Relaxed structures from a DFT study of these cases:
- (2,4-dimethylpentadienyl)(ethylcyclopentadienyl)ruthenium adsorbed on a full inhibitor layer of (dimethylamino)trimethylsilane (bound by SiMe3(NMe2) + H* → SiC3H9* + C2H7N; 0.7 per nm²) on methylated amorphous SiO2 (a model of SiOCH), with 2.8 Si-CH3 and 1.4 OH per nm²
- the reaction O-H* + Ru(EtCp)(dmpd) → O-Ru(EtCp)* + Hdmpd (Ru(EtCp)(dmpd) = (2,4-dimethylpentadienyl)(ethylcyclopentadienyl)ruthenium) at a full inhibitor layer of (dimethylamino)trimethylsilane (bound by SiMe3(NMe2) + H* → SiC3H9* + C2H7N; 0.7 per nm²) on methylated amorphous SiO2 (a model of SiOCH), with 2.8 Si-CH3 and 1.4 OH per nm²
- the reaction O-[C3H9Si]* + Ru(EtCp)(dmpd) → O-Ru(EtCp)* + [C3H9Si]dmpd (Ru(EtCp)(dmpd) = (2,4-dimethylpentadienyl)(ethylcyclopentadienyl)ruthenium) at a full inhibitor layer of (dimethylamino)trimethylsilane (bound by SiMe3(NMe2) + H* → SiC3H9* + C2H7N; 0.7 per nm²) on methylated amorphous SiO2 (a model of SiOCH), with 2.8 Si-CH3 and 1.4 OH per nm²

They can include metastable forms and reference structures, such as a clean host or a free molecule. Learned potentials proposed many of the starting structures, and made any amorphous part.

A slab (C7H28O56Si30), relaxed in r2SCAN+rVV10 with the first 34 atoms held:
121
Lattice="12.0481 0 0 -0.1842 12.0409 0 0 0 27.5" pbc="T T F"
H 6.495 8.504 6
H 1.397 2.37 6.221
H 5.891 4.253 6.189
H 11.44 11.547 6.235
O 0.269 11.591 6.618
O 0.771 2.226 6.933
O 8.161 3.645 7.092
H 10.633 4.226 7.212
Si 6.606 3.958 7.436
Si 6.571 8.685 7.449
Si 0.771 0.764 7.654
O 7.192 10.182 7.743
H 2.94 4.14 7.884
Si 9.444 3.98 8.027
O 5.941 2.668 8.148
O 7.549 7.546 8.092
O 5.076 8.57 8.086
O 2.237 0.405 8.21
O 6.488 5.182 8.481
O 9.145 0.083 8.704
O 11.695 0.874 8.784
O 9.067 5.368 8.81
O 3.884 10.753 8.875
O 9.703 2.679 8.951
Si 7.654 6.183 8.968
Si 7.948 10.878 9
Si 3.326 0.06 9.347
Si 10.2 1.178 9.301
Si 4.285 9.267 9.312
O 8.806 9.659 9.647
O 2.968 8.441 9.835
O 6.863 11.426 10.101
O 5.329 9.28 10.562
O 2.308 11.819 10.685
Si 3.016 4.299 9.331
O 3.015 5.894 9.468
O 4.473 1.164 9.664
Si 5.368 2.514 9.671
O 4.384 3.744 9.991
O 1.802 3.607 10.156
O 7.303 6.467 10.514
Si 2.85 7.024 10.581
O 6.539 2.63 10.811
O 10.325 1.086 10.904
Si 9.203 9.482 11.212
O 1.409 6.789 11.292
O 11.729 3.255 11.547
O 10.682 10.03 11.47
O 4.135 7.033 11.584
Si 1.299 3.317 11.67
O 9.02 7.968 11.72
Si 7.093 11.467 11.715
Si 10.472 2.324 11.938
O 9.046 3.15 11.883
Si 7.674 7.093 11.949
Si 4.97 8.401 11.917
Si 7.58 2.412 12.039
Si 2.006 0.298 12.13
O 7.933 0.847 12.058
O 8.176 10.35 12.097
O 1.973 1.932 12.213
O 0.314 11.841 12.332
O 6.409 7.967 12.517
O 1.679 4.574 12.655
O 5.865 11.269 12.747
Si 1.154 6.123 12.757
Si 11.435 10.608 12.775
O 3.978 9.25 12.866
O 7.996 5.958 13.026
O 0.29 9.361 13.264
O 2.736 11.62 13.259
O 10.777 1.807 13.425
O 11.692 6.135 13.358
O 7.073 2.756 13.542
H 9.215 3.893 13.738
O 1.926 7.17 13.748
O 10.403 11.23 13.874
Si 3.357 10.282 13.952
Si 1.133 8.486 14.336
Si 5.964 11.248 14.413
Si 10.326 0.685 14.508
O 9.181 4.29 14.619
Si 8.496 5.775 14.567
H 7.076 9.118 14.666
O 8.773 0.995 14.814
H 8.275 10.398 14.761
O 6.223 0.727 14.939
Si 7.385 1.856 14.907
Si 11.285 6.51 14.93
O 9.692 6.828 14.943
O 2.265 9.501 14.875
O 4.526 10.719 14.95
C 7.265 10.121 15.05
H 1.349 2.708 15.247
H 2.302 1.224 15.261
H 6.241 5.416 15.439
O 0.046 7.882 15.37
C 7.09 6.04 15.717
H 6.772 7.084 15.658
O 11.168 0.824 15.849
H 11.373 4.22 15.801
C 1.754 1.926 15.893
H 0.848 5.089 16.087
C 11.807 5.178 16.083
H 7.204 10.089 16.141
C 7.267 2.759 16.499
H 2.481 2.392 16.563
H 6.34 3.328 16.57
H 8.11 3.419 16.678
H 1.169 10.826 16.669
H 7.354 5.832 16.754
Si 0.407 1.068 16.854
H 11.495 5.419 17.102
H 7.246 1.998 17.284
C 0.798 11.456 17.478
H 11.403 3.04 17.935
H -0.012 10.921 17.98
H 1.614 11.577 18.196
C 11.84 2.101 18.276
H 11.076 1.559 18.838
H 0.604 2.341 18.966

A slab (C21H48O56RuSi30), relaxed in r2SCAN+rVV10 with the first 34 atoms held:
156
Lattice="12.0481 0 0 -0.1842 12.0409 0 0 0 30" pbc="T T F"
H 6.495 8.504 6
H 1.397 2.37 6.221
H 5.891 4.253 6.189
H 11.44 11.547 6.236
O 0.269 11.591 6.618
O 0.771 2.226 6.933
O 8.161 3.645 7.092
H 10.633 4.226 7.212
Si 6.606 3.958 7.436
Si 6.571 8.685 7.449
Si 0.771 0.764 7.654
O 7.192 10.182 7.744
H 2.94 4.14 7.884
Si 9.444 3.98 8.027
O 5.941 2.668 8.148
O 7.549 7.546 8.092
O 5.076 8.57 8.086
O 2.237 0.405 8.21
O 6.488 5.182 8.481
O 9.145 0.083 8.704
O 11.695 0.874 8.784
O 9.067 5.368 8.81
O 3.884 10.753 8.875
O 9.703 2.679 8.951
Si 7.654 6.183 8.968
Si 7.948 10.878 9.001
Si 3.326 0.06 9.346
Si 10.2 1.178 9.301
Si 4.285 9.267 9.312
O 8.806 9.659 9.647
O 2.968 8.441 9.835
O 6.863 11.426 10.101
O 5.329 9.28 10.562
O 2.308 11.819 10.685
Si 3.03 4.295 9.327
O 3.077 5.893 9.436
O 4.481 1.153 9.662
Si 5.375 2.504 9.667
O 4.384 3.725 10.002
O 1.796 3.63 10.144
O 7.296 6.464 10.512
Si 2.863 7.01 10.549
O 6.569 2.615 10.776
O 10.326 1.092 10.914
O 1.399 6.753 11.199
Si 9.186 9.484 11.218
O 10.652 10.051 11.5
O 11.733 3.236 11.558
O 4.126 7.029 11.581
Si 1.301 3.315 11.657
O 9.015 7.964 11.719
Si 7.08 11.469 11.715
O 9.056 3.135 11.922
Si 7.669 7.09 11.943
Si 4.965 8.395 11.913
Si 10.485 2.304 11.988
Si 7.586 2.404 12.025
Si 1.991 0.294 12.125
O 7.936 0.837 12.073
O 8.129 10.323 12.098
O 1.987 1.929 12.178
O 0.297 11.853 12.337
O 6.402 7.955 12.517
O 1.684 4.581 12.632
Si 1.139 6.124 12.674
O 5.833 11.299 12.734
Si 11.365 10.672 12.812
O 3.99 9.246 12.875
O 7.988 5.953 13.022
O 11.666 6.14 13.247
O 2.711 11.595 13.252
O 0.178 9.415 13.377
O 10.799 1.853 13.5
O 6.994 2.77 13.488
O 1.898 7.208 13.632
H 9.19 3.873 13.825
O 10.306 11.341 13.845
Si 3.337 10.268 13.95
Si 1.102 8.473 14.317
Si 5.931 11.27 14.394
H 7.137 9.175 14.508
Si 10.33 0.761 14.643
Si 8.465 5.8 14.568
O 9.056 4.282 14.692
H 3.15 1.602 14.834
H 1.458 2.128 14.835
Si 11.293 6.426 14.839
H 8.249 10.511 14.782
O 6.215 0.736 14.949
O 8.751 1.163 14.862
Si 7.317 1.933 14.883
O 9.714 6.805 14.91
O 2.256 9.463 14.864
O 4.5 10.735 14.95
C 7.249 10.142 15
H 2.738 3.243 15.322
C 2.409 2.201 15.368
H 6.172 5.687 15.436
O 0.098 7.74 15.357
H 11.454 4.049 15.473
C 7.087 6.21 15.714
H 6.89 7.283 15.653
H 10.003 9.615 15.784
H 11.593 10.515 15.782
H 0.853 4.97 15.908
C 11.809 5 15.868
O 11.161 0.792 15.993
H 7.144 9.997 16.079
H 6.041 3.506 16.202
H 1.003 11.646 16.173
C 6.957 2.939 16.381
C 10.804 10.063 16.359
H 7.747 3.631 16.652
H 7.321 5.972 16.753
H 11.448 5.094 16.894
H 7.853 0.052 16.964
Si 2.208 1.625 17.127
H 2.42 11.247 17.129
C 1.49 11.837 17.126
H 6.758 2.274 17.221
H 4.612 1.144 17.439
H 9.38 2.203 17.517
H 0.008 2.66 17.512
H 9.333 8.273 17.624
C 11.056 9.552 17.634
C 8.519 0.164 17.802
Ru 10.464 11.66 17.801
H 1.322 3.798 17.852
C 3.882 1.757 17.974
C 0.987 2.766 17.982
H 4.243 2.789 17.955
H 10.86 7.471 17.961
C 9.281 1.327 18.139
C 10.28 8.379 18.153
C 0.665 11.409 18.313
C -0.094 10.226 18.507
C 8.611 11.232 18.806
H 8.183 10.241 18.864
H 3.865 1.431 19.015
H 0.879 2.598 19.053
H 10.096 8.437 19.228
C 9.984 1.1 19.342
H 11.882 9.885 19.538
C 1.269 11.878 19.626
H 1.571 0.915 19.679
H 2.273 11.446 19.722
H 10.645 1.797 19.835
C 9.521 11.798 19.766
H 0.687 11.558 20.489
H 10 10.11 20.975
C 9.888 11.192 21.081
H 10.851 11.582 21.415
H 7.851 11.095 21.834
C 8.82 11.495 22.136
H 8.891 0.53 22.273
H 9.087 11.054 23.098

A slab (C11H28O56RuSi29), relaxed in r2SCAN+rVV10 with the first 34 atoms held:
125
Lattice="12.0481 0 0 -0.1842 12.0409 0 0 0 30" pbc="T T F"
H 6.495 8.504 6
H 1.397 2.37 6.221
H 5.891 4.253 6.189
H 11.44 11.547 6.235
O 0.269 11.591 6.618
O 0.771 2.226 6.933
O 8.161 3.645 7.092
H 10.633 4.226 7.212
Si 6.606 3.958 7.436
Si 6.571 8.685 7.449
Si 0.771 0.764 7.654
O 7.192 10.182 7.744
H 2.94 4.14 7.884
Si 9.444 3.98 8.027
O 5.941 2.668 8.148
O 7.549 7.546 8.092
O 5.076 8.57 8.086
O 2.237 0.405 8.21
O 6.488 5.182 8.481
O 9.145 0.083 8.704
O 11.695 0.874 8.784
O 9.067 5.368 8.81
O 3.884 10.753 8.875
O 9.703 2.679 8.951
Si 7.654 6.183 8.968
Si 7.948 10.878 9.001
Si 3.326 0.06 9.346
Si 10.2 1.178 9.301
Si 4.285 9.267 9.312
O 8.806 9.659 9.647
O 2.968 8.441 9.835
O 6.863 11.426 10.101
O 5.329 9.28 10.562
O 2.308 11.819 10.685
Si 3.017 4.297 9.33
O 3.013 5.892 9.467
O 4.473 1.164 9.661
Si 5.368 2.514 9.671
O 4.385 3.746 9.989
O 1.803 3.598 10.148
O 7.306 6.46 10.517
Si 2.848 7.023 10.577
O 6.535 2.626 10.813
O 10.324 1.088 10.903
Si 9.2 9.483 11.213
O 1.403 6.792 11.283
O 11.724 3.263 11.53
O 10.677 10.031 11.48
O 4.131 7.032 11.583
Si 1.294 3.313 11.661
O 9.019 7.968 11.718
Si 7.092 11.468 11.715
Si 10.467 2.333 11.928
O 9.039 3.156 11.871
Si 4.967 8.4 11.916
Si 7.58 2.41 12.04
Si 7.676 7.091 11.95
Si 2.003 0.294 12.132
O 7.937 0.845 12.06
O 8.168 10.345 12.099
O 1.964 1.928 12.21
O 0.315 11.828 12.33
O 6.406 7.96 12.515
O 1.683 4.574 12.638
Si 1.154 6.119 12.744
O 5.861 11.275 12.745
Si 11.425 10.612 12.788
O 3.978 9.248 12.869
O 8.008 5.969 13.04
O 0.26 9.353 13.292
O 2.736 11.616 13.259
O 10.769 1.826 13.414
O 11.694 6.127 13.351
O 7.074 2.749 13.545
O 1.926 7.169 13.734
H 9.215 3.883 13.759
O 10.394 11.247 13.878
Si 3.352 10.282 13.954
Si 1.13 8.476 14.337
Si 5.963 11.243 14.409
Si 10.35 0.711 14.518
H 7.135 9.129 14.546
O 9.17 4.286 14.637
Si 8.503 5.777 14.579
O 8.789 1.011 14.83
O 6.241 0.715 14.949
Si 7.394 1.855 14.912
Si 11.306 6.467 14.932
O 2.261 9.494 14.876
H 8.276 10.432 14.859
O 4.527 10.713 14.95
O 9.717 6.809 14.97
C 7.257 10.096 15.034
H 6.228 5.49 15.432
O 0.067 7.843 15.386
H 11.487 4.138 15.709
C 7.102 6.071 15.729
H 6.829 7.128 15.695
O 11.258 0.887 15.824
H 0.888 5.085 16.101
C 11.844 5.109 16.051
H 7.101 9.955 16.107
C 7.252 2.77 16.497
H 6.355 3.388 16.527
H 8.121 3.388 16.706
H 7.353 5.824 16.761
H 10.484 9.256 16.792
H 11.472 5.273 17.065
H 1.235 9.467 17.226
H 7.158 2.018 17.285
Ru 11.045 11.93 17.472
C 10.531 9.924 17.641
H 8.469 10.824 17.735
C 9.469 10.755 18.137
C 0.985 9.519 18.286
H 0.265 7.478 18.396
C 11.699 10.165 18.451
H 1.986 7.65 18.75
H 1.746 10.145 18.759
C 1.007 8.111 18.885
C 9.983 11.501 19.252
C 11.339 11.119 19.45
H 9.627 0.204 19.818
H 0.782 8.133 19.953
H -0.031 11.544 20.175

A molecule (C10H20Si), relaxed in r2SCAN+rVV10:
31
C10H20Si
Si 0.582 1.471 -0.533
C 2.206 1.89 0.302
H 2.347 1.32 1.222
H 3.063 1.7 -0.348
H 2.225 2.95 0.569
C 0.346 2.582 -2.022
H 1.147 2.447 -2.753
H 0.34 3.635 -1.73
H -0.6 2.373 -2.525
C -0.809 1.723 0.687
H -1.776 1.453 0.256
H -0.859 2.765 1.011
H -0.659 1.105 1.575
C 0.552 -0.318 -1.165
C 0.747 -1.346 -0.096
C 2.179 -1.705 0.176
C -0.232 -1.908 0.636
C -1.687 -1.736 0.535
C -2.394 -1.574 1.851
C -2.372 -1.786 -0.612
H 1.332 -0.413 -1.928
H -0.407 -0.425 -1.67
H 2.278 -2.356 1.044
H 2.793 -0.815 0.332
H 2.605 -2.222 -0.691
H 0.084 -2.554 1.455
H -2.044 -0.682 2.379
H -2.18 -2.425 2.504
H -3.474 -1.502 1.722
H -1.884 -1.974 -1.56
H -3.449 -1.671 -0.624
